Relaxed structures from a DFT study of W (Im-3m); under a constant hydrostatic pressure of 4 GPa, in tension along [100]

They can include metastable forms, forms that only their symmetry keeps from distorting, and reference structures, such as a clean host or a free molecule. Many lattices were held, and may come from another functional.

The crystal (W), relaxed in r2SCAN with its tensile strain held at 1% and its other strains free, under a hydrostatic pressure of 4 GPa:
{"group": "I4/mmm", "cell": {"a": 3.146, "c": 3.186}, "sites": [["W", "2a", 0, 0, 0]]}

The crystal (W), relaxed in r2SCAN with its tensile strain held at 2.5% and its other strains free, under a hydrostatic pressure of 4 GPa:
{"group": "I4/mmm", "cell": {"a": 3.133, "c": 3.233}, "sites": [["W", "2a", 0, 0, 0]]}

The crystal (W), relaxed in r2SCAN with its tensile strain held at 5% and its other strains free, under a hydrostatic pressure of 4 GPa:
{"group": "I4/mmm", "cell": {"a": 3.112, "c": 3.312}, "sites": [["W", "2a", 0, 0, 0]]}

The crystal (W), relaxed in r2SCAN with its tensile strain held at 7.5% and its other strains free, under a hydrostatic pressure of 4 GPa:
{"group": "I4/mmm", "cell": {"a": 3.09, "c": 3.391}, "sites": [["W", "2a", 0, 0, 0]]}

The crystal (W), relaxed in r2SCAN with its tensile strain held at 10% and its other strains free, under a hydrostatic pressure of 4 GPa:
{"group": "I4/mmm", "cell": {"a": 3.067, "c": 3.47}, "sites": [["W", "2a", 0, 0, 0]]}

The crystal (W), relaxed in r2SCAN with its tensile strain held at 12.5% and its other strains free, under a hydrostatic pressure of 4 GPa:
{"group": "I4/mmm", "cell": {"a": 3.041, "c": 3.549}, "sites": [["W", "2a", 0, 0, 0]]}

The crystal (W), relaxed in r2SCAN with its tensile strain held at 17.5% and its other strains free, under a hydrostatic pressure of 4 GPa:
{"group": "I4/mmm", "cell": {"a": 2.985, "c": 3.706}, "sites": [["W", "2a", 0, 0, 0]]}

The crystal (W), relaxed in r2SCAN with its tensile strain held at 20% and its other strains free, under a hydrostatic pressure of 4 GPa:
{"group": "I4/mmm", "cell": {"a": 2.953, "c": 3.785}, "sites": [["W", "2a", 0, 0, 0]]}

The crystal (W), relaxed in r2SCAN with its tensile strain held at 15% and its other strains free, under a hydrostatic pressure of 4 GPa:
{"group": "I4/mmm", "cell": {"a": 3.014, "c": 3.627}, "sites": [["W", "2a", 0, 0, 0]]}

The crystal (W), relaxed in PBEsol with its tensile strain held at 1% and its other strains free, under a hydrostatic pressure of 4 GPa:
{"group": "I4/mmm", "cell": {"a": 3.132, "c": 3.172}, "sites": [["W", "2a", 0, 0, 0]]}

The crystal (W), relaxed in PBEsol with its tensile strain held at 2.5% and its other strains free, under a hydrostatic pressure of 4 GPa:
{"group": "I4/mmm", "cell": {"a": 3.119, "c": 3.219}, "sites": [["W", "2a", 0, 0, 0]]}

The crystal (W), relaxed in PBEsol with its tensile strain held at 5% and its other strains free, under a hydrostatic pressure of 4 GPa:
{"group": "I4/mmm", "cell": {"a": 3.098, "c": 3.298}, "sites": [["W", "2a", 0, 0, 0]]}

The crystal (W), relaxed in PBEsol with its tensile strain held at 7.5% and its other strains free, under a hydrostatic pressure of 4 GPa:
{"group": "I4/mmm", "cell": {"a": 3.076, "c": 3.376}, "sites": [["W", "2a", 0, 0, 0]]}

The crystal (W), relaxed in PBEsol with its tensile strain held at 10% and its other strains free, under a hydrostatic pressure of 4 GPa:
{"group": "I4/mmm", "cell": {"a": 3.051, "c": 3.455}, "sites": [["W", "2a", 0, 0, 0]]}

The crystal (W), relaxed in PBEsol with its tensile strain held at 12.5% and its other strains free, under a hydrostatic pressure of 4 GPa:
{"group": "I4/mmm", "cell": {"a": 3.025, "c": 3.534}, "sites": [["W", "2a", 0, 0, 0]]}

The crystal (W), relaxed in PBEsol with its tensile strain held at 15% and its other strains free, under a hydrostatic pressure of 4 GPa:
{"group": "I4/mmm", "cell": {"a": 2.995, "c": 3.612}, "sites": [["W", "2a", 0, 0, 0]]}

The crystal (W), relaxed in PBEsol with its tensile strain held at 17.5% and its other strains free, under a hydrostatic pressure of 4 GPa:
{"group": "I4/mmm", "cell": {"a": 2.965, "c": 3.691}, "sites": [["W", "2a", 0, 0, 0]]}

The crystal (W), relaxed in PBEsol with its tensile strain held at 13.55% and its other strains free, under a hydrostatic pressure of 4 GPa:
{"group": "I4/mmm", "cell": {"a": 3.013, "c": 3.567}, "sites": [["W", "2a", 0, 0, 0]]}

The crystal (W), relaxed in RPBE with its tensile strain held at 1% and its other strains free, under a hydrostatic pressure of 4 GPa:
{"group": "I4/mmm", "cell": {"a": 3.173, "c": 3.214}, "sites": [["W", "2a", 0, 0, 0]]}

The crystal (W), relaxed in RPBE with its tensile strain held at 2.5% and its other strains free, under a hydrostatic pressure of 4 GPa:
{"group": "I4/mmm", "cell": {"a": 3.16, "c": 3.261}, "sites": [["W", "2a", 0, 0, 0]]}

The crystal (W), relaxed in RPBE with its tensile strain held at 5% and its other strains free, under a hydrostatic pressure of 4 GPa:
{"group": "I4/mmm", "cell": {"a": 3.138, "c": 3.341}, "sites": [["W", "2a", 0, 0, 0]]}

The crystal (W), relaxed in RPBE with its tensile strain held at 7.5% and its other strains free, under a hydrostatic pressure of 4 GPa:
{"group": "I4/mmm", "cell": {"a": 3.116, "c": 3.42}, "sites": [["W", "2a", 0, 0, 0]]}

The crystal (W), relaxed in RPBE with its tensile strain held at 10% and its other strains free, under a hydrostatic pressure of 4 GPa:
{"group": "I4/mmm", "cell": {"a": 3.091, "c": 3.5}, "sites": [["W", "2a", 0, 0, 0]]}

The crystal (W), relaxed in RPBE with its tensile strain held at 12.5% and its other strains free, under a hydrostatic pressure of 4 GPa:
{"group": "I4/mmm", "cell": {"a": 3.064, "c": 3.579}, "sites": [["W", "2a", 0, 0, 0]]}

The crystal (W), relaxed in RPBE with its tensile strain held at 17.5% and its other strains free, under a hydrostatic pressure of 4 GPa:
{"group": "I4/mmm", "cell": {"a": 3.006, "c": 3.739}, "sites": [["W", "2a", 0, 0, 0]]}

The crystal (W), relaxed in RPBE with its tensile strain held at 16.25% and its other strains free, under a hydrostatic pressure of 4 GPa:
{"group": "I4/mmm", "cell": {"a": 3.022, "c": 3.699}, "sites": [["W", "2a", 0, 0, 0]]}

The crystal (W), relaxed in RPBE with its tensile strain held at 15% and its other strains free, under a hydrostatic pressure of 4 GPa:
{"group": "I4/mmm", "cell": {"a": 3.036, "c": 3.659}, "sites": [["W", "2a", 0, 0, 0]]}
